Relaxed structures: Im-3m Li(110) on P63/mmc ZrNi3(0001)

11 cells of Li(110) on 4 of ZrNi3(0001), with [1-15] along [1-100]; the film is strained by +4.1% and −2.4% in the plane and +0.1% along its normal. The learned potential PET-MAD placed the film on the substrate, for up to three pairs of terminations. DFT then relaxed up to 6 Å on each side of the interface, with the rest of the substrate held and the rest of the film rigid, and the same atoms of each slab alone.

The interface (Li55Ni72Zr24), relaxed in r2SCAN+rVV10:
151
Lattice="0 9.0903 0 -10.4966 0 0 0 0 35.84" pbc="T T F"
Ni -9.201 0.746 6.72
Ni -3.953 0.746 6.72
Ni -6.544 0.751 6.719
Ni -1.296 0.751 6.719
Zr -10.495 3.032 6.672
Zr -5.246 3.032 6.672
Ni -7.873 3.05 6.721
Ni -2.624 3.05 6.721
Ni -9.169 5.296 6.719
Ni -6.577 5.291 6.72
Ni -3.92 5.296 6.719
Ni -1.329 5.291 6.72
Zr -7.87 7.577 6.672
Ni -5.248 7.596 6.721
Zr -2.622 7.577 6.672
Ni 0 7.596 6.721
Ni -5.248 1.429 8.777
Ni 0.001 1.429 8.777
Zr -7.873 1.516 8.797
Zr -2.624 1.516 8.797
Ni -9.109 3.833 8.779
Ni -6.636 3.832 8.778
Ni -3.86 3.833 8.779
Ni -1.388 3.832 8.778
Ni -7.872 5.974 8.777
Ni -2.623 5.974 8.777
Zr -5.248 6.061 8.797
Zr 0 6.061 8.797
Ni -9.26 8.377 8.778
Ni -6.484 8.378 8.779
Ni -4.012 8.377 8.778
Ni -1.236 8.378 8.779
Ni -9.28 0.703 10.917
Ni -6.466 0.704 10.916
Ni -4.031 0.703 10.917
Ni -1.217 0.704 10.916
Zr -5.248 3.03 10.904
Zr 0 3.03 10.904
Ni -7.872 3.141 10.917
Ni -2.624 3.141 10.917
Ni -9.09 5.249 10.916
Ni -6.655 5.248 10.917
Ni -3.842 5.249 10.916
Ni -1.407 5.248 10.917
Zr -7.872 7.575 10.904
Zr -2.624 7.575 10.904
Ni -5.248 7.686 10.917
Ni 0 7.686 10.917
Ni -5.248 1.409 13.043
Ni -0.001 1.403 13.022
Zr -7.866 1.518 13.025
Zr -2.631 1.516 13.026
Ni -9.086 3.848 13.024
Ni -6.643 3.844 13.037
Ni -3.853 3.842 13.035
Ni -1.407 3.845 13.022
Ni -7.866 5.963 13.036
Ni -2.63 5.961 13.033
Zr -5.249 6.067 13.029
Zr 0.001 6.064 13.02
Ni -9.267 8.384 13.03
Ni -6.471 8.387 13.046
Ni -4.028 8.386 13.046
Ni -1.23 8.383 13.03
Ni -9.266 0.719 15.136
Ni -1.239 0.717 15.144
Zr -10.491 3.037 15.113
Ni -9.087 5.267 15.147
Ni -1.401 5.26 15.139
Ni -0.006 7.69 15.136
Ni -6.472 0.715 15.187
Ni -4.021 0.712 15.194
Zr -5.246 3.016 15.162
Ni -7.87 3.139 15.152
Ni -2.616 3.131 15.151
Ni -6.63 5.263 15.173
Ni -3.865 5.258 15.159
Zr -7.859 7.587 15.17
Zr -2.644 7.58 15.166
Ni -5.25 7.676 15.197
Zr -7.909 1.54 17.207
Zr -2.592 1.543 17.229
Ni -0.006 1.469 17.208
Ni -9.159 3.844 17.244
Ni -6.611 3.809 17.244
Ni -3.867 3.81 17.221
Ni -1.297 3.821 17.239
Ni -2.612 5.976 17.245
Zr -10.495 6.096 17.171
Ni -9.257 8.387 17.221
Ni -1.293 8.363 17.237
Ni -7.87 6.022 17.27
Zr -5.237 6.049 17.256
Ni -6.508 8.392 17.339
Ni -5.246 1.473 17.363
Ni -3.992 8.38 17.353
Li -10.375 2.88 19.273
Li -5.184 3.385 19.264
Li -2.575 4.328 19.326
Li -2.515 7.353 19.282
Li -8.105 7.627 19.252
Li -0.126 9.082 19.324
Li -7.798 4.553 19.352
Li -5.402 7.722 19.635
Li -3.845 0.823 19.714
Li -6.644 1.152 19.739
Li -10.452 5.724 20.009
Li -1.427 1.662 21.836
Li -5.093 5.639 21.798
Li -8.926 0.794 21.938
Li -7.067 3.226 22.044
Li -7.976 6.533 22.043
Li -4.241 2.468 22.127
Li -2.19 4.997 22.129
Li -0.359 7.533 22.142
Li -3.258 8.188 22.137
Li -9.867 4.019 22.201
Li -6.044 9.031 22.235
Li -3.71 0.785 24.515
Li -6.573 1.611 24.515
Li -9.435 2.438 24.515
Li -1.802 3.264 24.515
Li -4.664 4.09 24.515
Li -7.527 4.917 24.515
Li -10.39 5.743 24.515
Li -2.756 6.569 24.515
Li -5.618 7.396 24.515
Li -8.481 8.222 24.515
Li -0.847 9.049 24.515
Li -8.959 0.786 26.936
Li -1.325 1.612 26.936
Li -4.188 2.439 26.936
Li -7.05 3.265 26.936
Li -9.913 4.091 26.936
Li -2.279 4.918 26.936
Li -5.142 5.744 26.936
Li -8.005 6.571 26.936
Li -0.371 7.397 26.936
Li -3.233 8.223 26.936
Li -6.096 9.05 26.936
Li -3.712 0.785 29.302
Li -6.574 1.611 29.302
Li -9.437 2.438 29.302
Li -1.803 3.264 29.302
Li -4.666 4.091 29.302
Li -7.529 4.917 29.302
Li -10.391 5.743 29.302
Li -2.757 6.57 29.302
Li -5.62 7.396 29.302
Li -8.483 8.223 29.302
Li -0.849 9.049 29.302

The strained slab of Im-3m Li(110) alone (Li55), relaxed in r2SCAN+rVV10:
55
Lattice="0 9.0903 0 -10.4966 0 0 0 0 23.04" pbc="T T F"
Li -3.844 0.81 6.741
Li -6.713 1.616 6.748
Li -9.57 2.437 6.74
Li -4.794 4.091 6.749
Li -7.656 4.913 6.747
Li -0.016 5.763 6.728
Li -2.881 6.578 6.75
Li -5.751 7.387 6.741
Li -8.607 8.228 6.746
Li -0.988 9.056 6.747
Li -1.929 3.279 6.753
Li -8.986 0.809 9.11
Li -1.353 1.637 9.114
Li -4.212 2.463 9.118
Li -7.071 3.286 9.118
Li -9.939 4.118 9.104
Li -2.308 4.946 9.116
Li -5.162 5.766 9.112
Li -8.02 6.592 9.108
Li -0.389 7.416 9.109
Li -3.257 8.249 9.111
Li -6.118 9.072 9.109
Li -3.738 0.804 11.525
Li -6.601 1.631 11.525
Li -9.463 2.457 11.525
Li -1.829 3.284 11.525
Li -4.692 4.11 11.525
Li -7.555 4.936 11.525
Li -10.418 5.763 11.525
Li -2.784 6.589 11.525
Li -5.646 7.415 11.525
Li -8.509 8.242 11.525
Li -0.875 9.068 11.525
Li -8.987 0.805 13.946
Li -1.353 1.632 13.946
Li -4.215 2.458 13.946
Li -7.078 3.285 13.946
Li -9.941 4.111 13.946
Li -2.307 4.937 13.946
Li -5.17 5.764 13.946
Li -8.032 6.59 13.946
Li -0.399 7.417 13.946
Li -3.261 8.243 13.946
Li -6.124 9.069 13.946
Li -3.74 0.804 16.312
Li -6.602 1.631 16.312
Li -9.465 2.457 16.312
Li -1.831 3.284 16.312
Li -4.694 4.11 16.312
Li -7.556 4.936 16.312
Li -10.419 5.763 16.312
Li -2.785 6.589 16.312
Li -5.648 7.416 16.312
Li -8.511 8.242 16.312
Li -0.877 9.068 16.312
